Relaxed structures: I-42m Cu2ZnGeS4(103) on I-42m Zr3GeO8(103)

1 cell of Cu2ZnGeS4(103) on 1 of Zr3GeO8(103), with [010] along [010]; the film is strained by −3.7% and −4.8% in the plane and +4.0% along its normal. The learned potential PET-MAD placed the film on the substrate, for up to three pairs of terminations. DFT then relaxed up to 6 Å on each side of the interface, with the rest of the substrate held and the rest of the film rigid, and the same atoms of each slab alone.

The interface (16 Cu, 15 Ge, 56 O, 32 S, 8 Zn and 21 Zr atoms), relaxed in r2SCAN+rVV10:
148
Lattice="5.0088 0 0 -2.5044 9.1527 0 0 0 57.6" pbc="T T F"
O 3.811 2.054 6.61
O 1.637 8.246 7.031
O 3.285 4.545 7.162
Ge 4.673 0.73 7.279
O -0.862 7.387 7.252
Zr 2.576 6.287 7.7
O 1.293 1.075 7.844
Zr 2.646 2.912 8.12
O 1.15 4.529 8.307
Zr -0.034 8.286 8.748
O 3.725 0.906 8.912
O 1.435 6.98 9.299
O -1.155 6.138 9.499
Ge 0.055 4.817 9.636
O 4 3.383 9.751
O 1.601 2.551 10.138
O -1.488 8.637 10.2
Zr 0.046 1.278 10.48
O 1.047 5.133 11.082
Zr 2.48 6.908 11.129
O 1.149 8.67 11.237
Zr 2.482 3.353 11.811
O 3.474 5.135 11.923
O 4.023 1.999 12.052
O 1.435 1.216 12.39
Ge 0 8.956 12.548
O -1.069 7.543 12.707
O 1.519 6.76 13.045
O 0.986 3.617 13.177
Zr 0 5.407 13.264
O 3.573 0.145 13.928
Zr 0 1.859 13.979
O 3.573 3.572 14.029
Zr 2.504 7.463 14.694
O 0.986 0.101 14.78
O -0.986 6.111 14.912
O 1.435 5.327 15.25
Ge 2.504 3.915 15.409
O 1.435 2.502 15.568
O 4.023 1.719 15.906
O 0.986 7.729 16.038
Zr 2.504 0.366 16.124
O 3.573 4.257 16.789
Zr 0 5.971 16.839
O -1.435 7.684 16.89
Zr 0 2.422 17.554
O 0.986 4.212 17.641
O 1.519 1.07 17.773
O 3.94 0.286 18.111
Ge 2.504 8.026 18.27
O 1.435 6.614 18.428
O -0.986 5.83 18.766
O 3.49 2.688 18.898
Zr 2.504 4.478 18.985
O -1.435 8.369 19.649
Zr 2.504 0.929 19.7
O 1.069 2.643 19.751
Zr 0 6.534 20.415
O 0.985 8.324 20.501
O 1.519 5.181 20.633
O -1.069 4.414 20.962
Ge 0.003 3.003 21.128
O 3.961 1.591 21.276
O 1.553 0.809 21.622
O -1.548 6.794 21.756
Zr 2.563 8.622 21.767
O 1.055 3.309 22.536
Zr 2.45 5.049 22.565
O 0.98 6.639 22.597
Zr 2.527 1.562 23.35
O 3.49 3.38 23.296
O 3.993 0.061 23.366
O -1.046 8.55 23.796
Ge 0.006 7.132 23.98
O -1.123 5.772 24.23
O 1.476 4.79 24.68
O 1.094 1.819 24.814
Zr -0.167 3.488 24.776
Zr 4.958 0.068 25.219
O 3.664 1.709 25.168
O 1.209 7.418 25.239
Zr 2.583 5.859 26.041
O -1.496 7.673 26.339
O 3.81 4.2 26.457
Cu 2.91 2.623 27.332
S 3.765 0.486 27.609
Zn -0.151 7.779 27.765
S 1.166 5.941 28.116
Cu -0.233 4.208 28.435
S 1.221 2.54 28.816
Ge 0.033 0.711 29.4
S -1.293 8.06 29.785
Cu 2.322 6.315 30.004
S -1.259 4.62 30.431
Zn 2.383 2.845 30.815
S 3.76 1.034 31.197
Cu -0.061 8.425 31.626
S 1.213 6.623 31.945
Ge -0.083 4.873 32.339
S 1.2 3.108 32.78
Cu -0.115 1.322 33.098
S -1.241 8.765 33.511
Zn 2.402 6.966 33.879
S -1.244 5.163 34.241
Cu 2.397 3.444 34.653
S 3.71 1.665 34.977
Ge -0.079 9.068 35.399
S 1.2 7.319 35.826
Cu -0.115 5.533 36.145
S 1.264 3.823 36.557
Zn -0.102 2.024 36.926
S 1.26 0.221 37.288
Cu 2.397 7.654 37.699
S -1.299 5.875 38.023
Ge 2.425 4.126 38.445
S 3.705 2.377 38.873
Cu 2.39 0.591 39.191
S 1.264 8.034 39.604
Zn -0.102 6.235 39.972
S 1.26 4.431 40.334
Cu -0.108 2.712 40.745
S 1.205 0.933 41.07
Ge 2.425 8.337 41.492
S -1.304 6.587 41.919
Cu 2.39 4.801 42.237
S 3.768 3.092 42.65
Zn 2.402 1.293 43.018
S 1.26 8.642 43.38
Cu -0.108 6.923 43.792
S 1.205 5.144 44.116
Ge -0.079 3.395 44.538
S 1.2 1.645 44.965
Cu 2.39 9.012 45.284
S -1.248 7.286 45.696
Zn 2.425 5.454 46.049
S 3.781 3.654 46.451
Cu 2.406 1.906 46.826
S 3.758 0.154 47.194
Ge -0.062 7.569 47.587
S 1.109 5.706 47.918
Cu -0.333 4.012 48.614
S 1.224 2.33 48.705
Zn -0.002 0.363 49.197
Cu 2.744 5.973 49.314
S -1.057 7.809 49.531
Ge 2.932 2.532 50.087
S 3.646 4.479 50.613
S 3.745 0.84 51.06

The strained slab of I-42m Cu2ZnGeS4(103) alone (16 Cu, 8 Ge, 32 S and 8 Zn atoms), relaxed in r2SCAN+rVV10:
64
Lattice="5.0088 0 0 -2.5044 9.1527 0 0 0 38.4" pbc="T T F"
S 4.184 0.317 7.315
S 1.578 5.826 7.699
Cu 2.716 1.727 7.831
Zn 0.48 7.653 8.194
S 1.205 2.629 8.984
Cu 0.31 4.74 9.034
Ge 0.131 0.692 9.32
S -1.182 8.012 9.749
Cu 2.301 6.281 9.82
S -1.211 4.647 10.567
Zn 2.549 2.758 10.887
S 3.889 0.928 11.187
Cu 0.008 8.356 11.634
S 1.357 6.592 11.934
Ge 0.054 4.861 12.4
S 1.31 3.062 12.81
Cu -0.005 1.277 13.128
S -1.131 8.72 13.541
Zn 2.511 6.921 13.909
S -1.135 5.117 14.271
Cu 2.506 3.398 14.682
S 3.819 1.619 15.007
Ge 0.03 9.023 15.429
S 1.31 7.273 15.856
Cu -0.005 5.487 16.174
S 1.373 3.778 16.587
Zn 0.007 1.978 16.955
S 1.369 0.175 17.317
Cu 2.506 7.609 17.729
S -1.19 5.83 18.053
Ge 2.534 4.08 18.475
S 3.814 2.331 18.902
Cu 2.499 0.545 19.221
S 1.373 7.988 19.633
Zn 0.007 6.189 20.002
S 1.369 4.385 20.363
Cu 0.002 2.666 20.775
S 1.315 0.887 21.099
Ge 2.534 8.291 21.521
S -1.195 6.542 21.949
Cu 2.499 4.756 22.267
S 3.878 3.046 22.68
Zn 2.511 1.247 23.048
S 1.369 8.596 23.41
Cu 0.002 6.877 23.821
S 1.315 5.098 24.145
Ge 0.03 3.349 24.567
S 1.31 1.599 24.995
Cu 2.499 8.966 25.313
S -1.139 7.24 25.726
Zn 2.535 5.408 26.078
S 3.89 3.608 26.481
Cu 2.515 1.861 26.856
S 3.868 0.108 27.224
Ge 0.047 7.524 27.617
S 1.219 5.66 27.947
Cu -0.223 3.966 28.643
S 1.333 2.285 28.735
Zn 0.107 0.318 29.227
Cu 2.853 5.927 29.344
S -0.948 7.763 29.561
Ge 3.041 2.486 30.117
S 3.756 4.433 30.643
S 3.854 0.794 31.09

The interface (16 Cu, 15 Ge, 56 O, 32 S, 8 Zn and 21 Zr atoms), relaxed in r2SCAN+rVV10:
148
Lattice="5.0088 0 0 -2.5044 9.1527 0 0 0 57.6" pbc="T T F"
O 3.21 0.07 6.601
O 3.899 3.359 6.582
Zr 2.643 1.903 7.147
O -1.34 6.215 7.636
O 1.046 0.418 7.749
Zr -0.11 7.798 7.826
Zr -0.222 4.389 8.068
O 1.072 6.036 8.194
O 1.4 3.064 8.326
O 3.745 1.914 8.862
Ge -0.022 0.636 9.112
O 1.383 8.404 9.265
O 3.51 4.461 9.618
Zr 2.479 6.26 9.642
O -1.094 7.789 9.669
O 0.949 1.229 10.444
Zr 2.432 2.815 10.478
O 1.127 4.55 10.543
O 3.434 1.032 11.306
Zr 0.058 8.338 11.273
O 1.571 7.016 11.398
O -1.031 6.244 11.749
Ge 0.015 4.836 11.905
O 3.94 3.432 12.061
O 1.519 2.648 12.399
O -1.519 8.658 12.531
Zr 0 1.296 12.617
O 1.069 5.187 13.282
Zr 2.504 6.9 13.332
O 1.069 8.613 13.383
Zr 2.504 3.352 14.048
O 3.49 5.142 14.134
O 4.023 1.999 14.266
O 1.435 1.216 14.604
Ge 0 8.956 14.763
O -1.069 7.543 14.921
O 1.519 6.76 15.259
O 0.986 3.617 15.392
Zr 0 5.407 15.478
O 3.573 0.145 16.142
Zr 0 1.859 16.193
O 3.573 3.572 16.244
Zr 2.504 7.463 16.908
O 0.986 0.101 16.994
O -0.986 6.111 17.127
O 1.435 5.327 17.465
Ge 2.504 3.915 17.623
O 1.435 2.502 17.782
O 4.023 1.719 18.12
Zr 2.504 0.366 18.338
O 0.986 7.729 18.252
O 3.573 4.257 19.003
Zr 0 5.971 19.054
O -1.435 7.684 19.104
Zr 0 2.422 19.769
O 0.986 4.212 19.855
O 1.519 1.07 19.987
O 3.94 0.286 20.325
Ge 2.504 8.026 20.484
O 1.435 6.614 20.642
O -0.979 5.835 20.99
O 3.483 2.688 21.099
Zr 2.508 4.485 21.184
O -1.429 8.374 21.849
Zr 2.505 0.929 21.888
O 1.061 2.648 21.957
Zr -0.006 6.52 22.666
O 1.522 5.171 22.833
O 0.978 8.31 22.786
O -1.035 4.429 23.185
Ge 0.064 3.045 23.376
O 3.952 1.651 23.511
O 1.542 0.822 23.787
O -1.582 6.808 23.976
Zr 2.563 8.639 24.064
O 1.19 3.268 24.722
Zr 2.535 5.013 24.762
O 0.856 6.457 24.988
Zr 2.654 1.613 25.308
O 3.972 0.115 25.594
O 3.533 3.405 25.571
O -1.147 8.591 26.066
Ge -0.238 7.055 26.274
O -1.546 5.858 26.491
Cu -0.559 3.437 27.331
Zn 2.384 8.869 27.471
S 3.304 1.528 27.832
S 0.944 7.159 28.137
Cu 2.46 5.403 28.17
S 0.937 3.871 28.819
Ge 1.986 1.983 29.488
S 0.797 0.15 29.695
Cu -0.283 7.592 29.978
S 3.264 5.907 30.377
Zn -0.343 4.17 30.779
S 3.326 2.324 31.229
Cu 4.623 0.529 31.575
S 0.816 7.905 31.922
Ge 2.126 6.161 32.311
S 0.834 4.402 32.759
Cu 2.149 2.617 33.078
S 0.77 0.907 33.49
Zn -0.368 8.261 33.859
S -1.731 6.457 34.221
Cu -0.363 4.738 34.632
S 3.333 2.959 34.956
Ge 4.618 1.21 35.378
S 0.834 8.613 35.806
Cu 2.149 6.827 36.124
S 0.77 5.118 36.537
Zn 2.136 3.318 36.905
S 0.774 1.515 37.267
Cu -0.363 8.948 37.678
S -1.676 7.17 38.003
Ge -0.391 5.421 38.425
S 3.338 3.671 38.852
Cu -0.356 1.885 39.17
S 3.275 0.175 39.583
Zn 2.136 7.529 39.951
S 0.774 5.725 40.313
Cu 2.142 4.006 40.724
S 0.829 2.227 41.049
Ge 2.113 0.478 41.471
S -1.671 7.882 41.898
Cu -0.356 6.096 42.217
S 3.275 4.386 42.629
Zn -0.368 2.587 42.998
S 3.278 0.783 43.359
Cu 2.141 8.217 43.771
S 0.829 6.438 44.095
Ge 2.113 4.689 44.517
S 0.834 2.939 44.945
Cu 2.149 1.154 45.263
S -1.727 8.58 45.676
Zn -0.391 6.748 46.028
S 3.262 4.949 46.43
Cu -0.372 3.201 46.805
S 3.284 1.448 47.173
Ge 2.096 8.864 47.567
S 0.925 7 47.897
Cu 2.366 5.306 48.593
S 0.81 3.625 48.684
Zn 2.036 1.658 49.177
Cu -0.71 7.267 49.294
S -1.918 9.103 49.511
Ge -0.898 3.826 50.067
S 3.396 5.773 50.593
S 3.298 2.134 51.039

The interface (16 Cu, 15 Ge, 56 O, 32 S, 8 Zn and 21 Zr atoms), relaxed in r2SCAN+rVV10:
148
Lattice="5.0088 0 0 -2.5044 9.1527 0 0 0 57.6" pbc="T T F"
O 3.811 2.054 6.579
O 1.637 8.246 7
O 3.285 4.545 7.13
Ge 4.673 0.73 7.248
O -0.862 7.387 7.221
Zr 2.576 6.287 7.669
O 1.293 1.075 7.812
Zr 2.646 2.912 8.088
O 1.15 4.529 8.276
Zr -0.034 8.286 8.717
O 3.725 0.906 8.881
O 1.435 6.98 9.268
O -1.155 6.138 9.468
Ge 0.055 4.817 9.605
O 4 3.383 9.72
O 1.601 2.551 10.106
O -1.488 8.637 10.169
Zr 0.046 1.278 10.449
O 1.047 5.133 11.051
Zr 2.48 6.908 11.098
O 1.149 8.67 11.206
Zr 2.482 3.353 11.78
O 3.474 5.135 11.892
O 4.023 1.999 12.021
O 1.435 1.216 12.359
Ge 0 8.956 12.517
O -1.069 7.543 12.676
O 1.519 6.76 13.014
O 0.986 3.617 13.146
Zr 0 5.407 13.232
O 3.573 0.145 13.897
Zr 0 1.859 13.947
O 3.573 3.572 13.998
O 0.986 0.101 14.749
Zr 2.504 7.463 14.663
O -0.986 6.111 14.881
O 1.435 5.327 15.219
Ge 2.504 3.915 15.378
O 1.435 2.502 15.537
O 4.023 1.719 15.875
O 0.986 7.729 16.007
Zr 2.504 0.366 16.093
O 3.573 4.257 16.758
Zr 0 5.971 16.808
O -1.435 7.684 16.859
Zr 0 2.422 17.523
O 0.986 4.212 17.61
O 1.519 1.07 17.742
O 3.94 0.286 18.08
Ge 2.504 8.026 18.238
O 1.435 6.614 18.397
O -0.986 5.83 18.735
O 3.49 2.688 18.867
Zr 2.504 4.478 18.954
O -1.435 8.369 19.618
Zr 2.504 0.929 19.669
O 1.069 2.643 19.719
Zr 0 6.534 20.384
O 0.985 8.324 20.47
O 1.519 5.181 20.602
O -1.067 4.418 20.927
Ge 0.001 3.003 21.095
O 3.966 1.586 21.247
O 1.557 0.794 21.606
O -1.554 6.803 21.724
Zr 2.552 8.627 21.744
O 1.06 3.302 22.497
Zr 2.454 5.053 22.52
O 0.965 6.629 22.562
O 3.953 0.041 23.346
Zr 2.501 1.587 23.327
O 3.486 3.4 23.254
O -1.069 8.548 23.826
Ge 0.015 7.151 23.949
O -1.145 5.812 24.203
O 1.485 4.764 24.645
O 1.098 1.811 24.795
Zr -0.189 3.483 24.762
O 3.696 1.741 25.097
Zr 4.888 0.109 25.197
O 1.248 7.386 25.2
Zr 2.585 5.767 25.986
O -1.134 4.285 26.397
O -1.46 7.627 26.45
S 3.426 0.423 27.444
Ge -0.261 7.79 27.807
S 0.96 5.936 28.055
Cu -0.356 4.09 28.325
S 1.117 2.444 28.734
Zn 4.75 0.713 29.303
S -1.479 7.983 29.651
Cu 2.159 6.235 29.941
S 3.501 4.473 30.244
Ge 2.167 2.751 30.67
S 3.468 1.012 31.178
Cu -0.29 8.354 31.505
S 1.042 6.604 31.875
Zn -0.357 4.817 32.227
S 1.036 3.036 32.59
Cu -0.308 1.301 33.037
S -1.526 8.646 33.348
Ge 2.198 6.897 33.77
S 3.478 5.147 34.197
Cu 2.163 3.361 34.516
S 3.541 1.652 34.928
Zn -0.329 9.005 35.297
S 1.033 7.202 35.658
Cu -0.335 5.483 36.07
S 0.978 3.704 36.394
Ge -0.306 1.955 36.816
S 0.974 0.205 37.244
Cu 2.163 7.572 37.562
S -1.468 5.862 37.975
Zn 2.175 4.063 38.343
S 3.538 2.26 38.705
Cu 2.17 0.54 39.116
S 0.978 7.914 39.441
Ge -0.306 6.165 39.862
S 0.974 4.416 40.29
Cu -0.342 2.63 40.608
S 1.037 0.92 41.021
Zn 2.175 8.274 41.389
S -1.471 6.47 41.751
Cu 2.17 4.751 42.162
S 3.483 2.972 42.487
Ge 2.198 1.223 42.909
S 0.973 8.626 43.336
Cu -0.342 6.841 43.654
S 1.037 5.131 44.067
Zn -0.329 3.332 44.435
S 1.033 1.528 44.797
Cu 2.17 8.962 45.209
S -1.526 7.183 45.533
Ge 2.226 5.389 45.929
S 3.513 3.655 46.401
Cu 2.159 1.885 46.71
S 3.556 0.175 47.142
Zn -0.273 7.494 47.445
S 0.964 5.601 47.756
Cu -0.542 3.964 48.505
S 0.982 2.233 48.596
Ge 4.794 0.401 49.02
Cu 2.485 5.53 49.293
S -1.624 7.631 49.341
Zn 2.651 2.584 50.145
Cu -0.116 8.549 50.476
S 3.74 4.42 50.616
S 3.861 0.782 51.031

The strained slab of I-42m Cu2ZnGeS4(103) alone (16 Cu, 8 Ge, 32 S and 8 Zn atoms), relaxed in r2SCAN+rVV10:
64
Lattice="5.0088 0 0 -2.5044 9.1527 0 0 0 38.4" pbc="T T F"
S 3.547 0.251 7.316
S 0.933 5.761 7.738
Ge 0.195 7.706 8.258
S 1.238 2.428 8.829
Cu 0.027 4.268 9.031
Zn 4.79 0.735 9.188
Cu 1.96 6.217 9.732
S -1.495 7.91 9.666
S 3.402 4.546 10.425
Ge 2.232 2.673 10.781
S 3.549 0.936 11.18
Cu -0.306 8.326 11.53
S 1.077 6.585 11.907
Zn -0.303 4.805 12.316
S 1.042 2.974 12.662
Cu -0.301 1.23 13.085
S -1.502 8.595 13.406
Ge 2.222 6.846 13.828
S 3.502 5.096 14.256
Cu 2.187 3.31 14.574
S 3.565 1.6 14.986
Zn -0.305 8.954 15.355
S 1.057 7.15 15.717
Cu -0.31 5.431 16.128
S 1.002 3.652 16.453
Ge -0.282 1.903 16.874
S 0.998 0.154 17.302
Cu 2.187 7.521 17.62
S -1.444 5.811 18.033
Zn 2.199 4.012 18.401
S 3.562 2.208 18.763
Cu 2.194 0.489 19.174
S 1.002 7.863 19.499
Ge -0.282 6.114 19.921
S 0.998 4.364 20.348
Cu -0.318 2.579 20.666
S 1.061 0.869 21.079
Zn 2.199 8.222 21.448
S -1.447 6.419 21.809
Cu 2.194 4.7 22.221
S 3.507 2.921 22.545
Ge 2.222 1.172 22.967
S 0.997 8.575 23.395
Cu -0.318 6.789 23.713
S 1.061 5.08 24.125
Zn -0.305 3.28 24.494
S 1.057 1.477 24.856
Cu 2.194 8.91 25.267
S -1.502 7.131 25.591
Ge 2.25 5.338 25.988
S 3.537 3.603 26.46
Cu 2.183 1.834 26.768
S 3.58 0.124 27.201
Zn -0.249 7.443 27.503
S 0.988 5.549 27.814
Cu -0.518 3.912 28.563
S 1.005 2.182 28.654
Ge 4.818 0.35 29.078
Cu 2.509 5.479 29.352
S -1.6 7.58 29.399
Zn 2.675 2.532 30.203
Cu -0.092 8.497 30.535
S 3.764 4.369 30.675
S 3.885 0.731 31.09
